Relaxed crystal structures

Ba3RhSe5 (P63/mcm), no spin, relaxed in r2SCAN:
{"group": "P6_3/mcm", "cell": {"a": 9.519, "c": 6.464}, "sites": [["Ba", "6g", 0.3801, 0, 0.25], ["Rh", "2b", 0, 0, 0], ["Se", "4d", "1/3", "2/3", 0], ["Se", "6g", 0.7903, 0, 0.25]]}

RhZr2Se6 (P-31m), relaxed in r2SCAN:
{"group": "P-31m", "cell": {"a": 6.271, "c": 6.657}, "sites": [["Rh", "1a", 0, 0, 0], ["Zr", "2c", "1/3", "2/3", 0], ["Se", "6k", 0.3178, 0, 0.2409]]}

RhSe2 (P-3m1), relaxed in r2SCAN:
{"group": "P-3m1", "cell": {"a": 3.652, "c": 5.152}, "sites": [["Rh", "1a", 0, 0, 0], ["Se", "2d", "1/3", "2/3", 0.2545]]}

Pd2RhSe6 (P-31m), relaxed in r2SCAN:
{"group": "P-31m", "cell": {"a": 6.468, "c": 5.051}, "sites": [["Rh", "1a", 0, 0, 0], ["Pd", "2c", "1/3", "2/3", 0], ["Se", "6k", 0.3282, 0, 0.2539]]}

Na2Rh3Se6 (C2/m), relaxed in r2SCAN:
{"group": "C2/m", "cell": {"a": 6.447, "b": 11.167, "c": 7.02, "beta": 107.82}, "sites": [["Rh", "2b", 0, 0.5, 0], ["Rh", "4g", 0, 0.1668, 0], ["Na", "4h", 0, 0.3334, 0.5], ["Se", "4i", 0.2311, 0, 0.1944], ["Se", "8j", 0.2304, 0.3334, 0.1911]]}

PdRhSe4 (P2/m), relaxed in r2SCAN:
{"group": "P2/m", "cell": {"a": 6.452, "b": 3.721, "c": 5.048, "beta": 92.37}, "sites": [["Rh", "1a", 0, 0, 0], ["Pd", "1e", 0.5, 0.5, 0], ["Se", "2m", 0.3373, 0, 0.2499], ["Se", "2n", 0.8523, 0.5, 0.259]]}

Pd2RhSe6 (R-3), relaxed in r2SCAN:
{"group": "R-3", "cell": {"a": 6.468, "c": 15.176}, "sites": [["Rh", "3a", 0, 0, 0], ["Pd", "6c", 0, 0, 0.334], ["Se", "18f", 0.3301, 0.0019, 0.0843]]}

NiRh2Se4 (C2/m), relaxed in r2SCAN:
{"group": "I2/m", "cell": {"a": 6.402, "b": 3.684, "c": 10.921, "beta": 90.67}, "sites": [["Ni", "2a", 0, 0, 0], ["Rh", "4i", 0.9872, 0, 0.2603], ["Se", "4i", 0.339, 0, 0.3699], ["Se", "4i", 0.328, 0, 0.8738]]}
